Relaxed structures from a DFT study of the gas-phase reaction Ru(C2H5)Cp(CO)2 + SiCl(OSiH3)3 → RuCpCl(CO)2 + Si(OSiH3)3(CH2CH3); second reactant: a molecular model of a chloride, surface modeled: silica

They can include metastable forms and fragments. Learned potentials proposed many of the starting structures.

A free molecule (2 C, 14 H, 3 O and 4 Si atoms, singlet), relaxed in ωB97X-D3(BJ):
23
pbc="F F F"
C 0.171 -1.671 -2.629
H 0.218 -0.694 -3.135
H 1.191 -1.914 -2.289
H -0.118 -2.422 -3.381
C -0.812 -1.639 -1.451
H -1.834 -1.413 -1.801
H -0.868 -2.626 -0.959
Si -0.355 -0.389 -0.177
O -0.35 1.111 -0.83
Si 0.633 2.421 -0.723
H -0.203 3.645 -0.769
H 1.395 2.394 0.554
H 1.591 2.43 -1.858
O 1.145 -0.694 0.401
Si 1.916 -0.53 1.841
H 1.111 0.314 2.764
H 2.116 -1.867 2.454
H 3.233 0.112 1.611
O -1.411 -0.408 1.068
Si -2.047 0.708 2.092
H -3.466 0.959 1.738
H -1.289 1.984 2.001
H -1.966 0.187 3.478

The products' complex (9 C, 1 Cl, 19 H, 5 O, 1 Ru and 4 Si atoms, singlet), relaxed in ωB97X-D3(BJ):
39
pbc="F F F"
Ru 1.314 2.405 -0.481
C -2.17 -0.376 0.562
H -1.842 0.646 0.314
H -3.072 -0.551 -0.051
C -2.495 -0.526 2.054
H -3.282 0.176 2.372
H -1.609 -0.337 2.681
H -2.842 -1.545 2.288
C 2.226 2.161 1.5
H 3.058 1.484 1.689
C 2.331 3.526 1.108
H 3.258 4.078 0.953
C 0.996 4.057 0.985
H 0.726 5.076 0.713
C 0.092 3.009 1.307
H -0.993 3.071 1.238
C 0.83 1.833 1.62
H 0.422 0.863 1.896
C 1.987 0.782 -1.179
O 2.441 -0.193 -1.555
C 2.021 3.383 -1.935
O 2.456 4.007 -2.784
Si -1.017 -0.963 -3.101
H -2.312 -0.246 -3.05
H 0.024 -0.161 -3.779
H -1.209 -2.229 -3.861
O -0.508 -1.374 -1.595
Si -0.863 -1.539 -0.022
Cl -0.696 2.142 -1.716
O -1.311 -3.097 0.229
Si -1.649 -4.326 -0.809
H -2.664 -3.892 -1.804
H -0.422 -4.761 -1.524
H -2.188 -5.457 -0.015
O 0.506 -1.302 0.849
Si 1.81 -2.253 1.149
H 1.571 -3.087 2.354
H 2.11 -3.129 -0.01
H 2.966 -1.356 1.41

The reactants' complex (9 C, 1 Cl, 19 H, 5 O, 1 Ru and 4 Si atoms, singlet), relaxed in ωB97X-D3(BJ):
39
pbc="F F F"
Ru -0.851 2.018 0.977
C 1.168 1.417 1.274
H 1.336 1.421 2.365
H 1.214 0.366 0.95
C 2.287 2.197 0.591
H 2.173 2.21 -0.505
H 2.328 3.245 0.929
H 3.274 1.749 0.805
C -2.952 1.194 0.922
H -3.602 1.287 0.053
C -2.033 0.114 1.174
H -1.873 -0.757 0.543
C -1.403 0.37 2.423
H -0.64 -0.254 2.886
C -1.885 1.609 2.931
H -1.6 2.07 3.876
C -2.863 2.11 1.999
H -3.433 3.032 2.106
C -0.513 2.091 -0.851
O -0.351 2.122 -1.987
C -0.304 3.783 1.218
O -0.003 4.876 1.396
Si 1.923 -4.078 -2.76
H 2.934 -4.064 -1.67
H 2.519 -3.527 -4
H 1.45 -5.462 -2.993
O 0.621 -3.17 -2.31
Si 0.438 -1.811 -1.452
Cl 1.968 -0.556 -1.956
O 0.499 -2.101 0.132
Si 1.6 -2.467 1.303
H 2.884 -1.778 1.037
H 1.813 -3.936 1.32
H 1.041 -2.034 2.605
O -0.98 -1.135 -1.789
Si -1.847 -0.643 -3.105
H -2.825 0.368 -2.64
H -2.569 -1.811 -3.668
H -0.943 -0.07 -4.129

An intermediate (9 C, 1 Cl, 19 H, 5 O, 1 Ru and 4 Si atoms, singlet), relaxed in ωB97X-D3(BJ):
39
pbc="F F F"
Ru -2.136 0.199 -1.014
C 0.317 -0.239 -0.995
H -0.39 0.375 -0.335
H 0 -1.236 -1.33
C 1.004 0.593 -2.081
H 0.452 0.613 -3.032
H 1.13 1.63 -1.735
H 2.009 0.197 -2.295
C -2.874 -1.674 -0.107
H -2.451 -2.663 -0.276
C -2.517 -0.768 0.955
H -1.705 -0.9 1.668
C -3.32 0.388 0.859
H -3.22 1.265 1.498
C -4.18 0.234 -0.29
H -4.939 0.938 -0.628
C -3.923 -1.059 -0.851
H -4.425 -1.483 -1.722
C -2.058 -0.077 -2.886
O -2.102 -0.292 -4.005
C -1.891 2.107 -1.191
O -1.839 3.232 -1.307
Si 0.673 -0.716 3.286
H -0.746 -0.469 3.635
H 1.544 0.43 3.606
H 1.121 -1.888 4.09
O 0.792 -1.199 1.707
Si 1.536 -0.603 0.397
Cl -0.293 1.797 1.504
O 2.46 -1.805 -0.232
Si 4.087 -1.907 -0.429
H 4.386 -3.252 -0.983
H 4.799 -1.738 0.863
H 4.56 -0.874 -1.389
O 2.562 0.606 0.689
Si 2.779 2.207 1.033
H 2.486 2.539 2.44
H 2.072 3.081 0.07
H 4.241 2.411 0.813
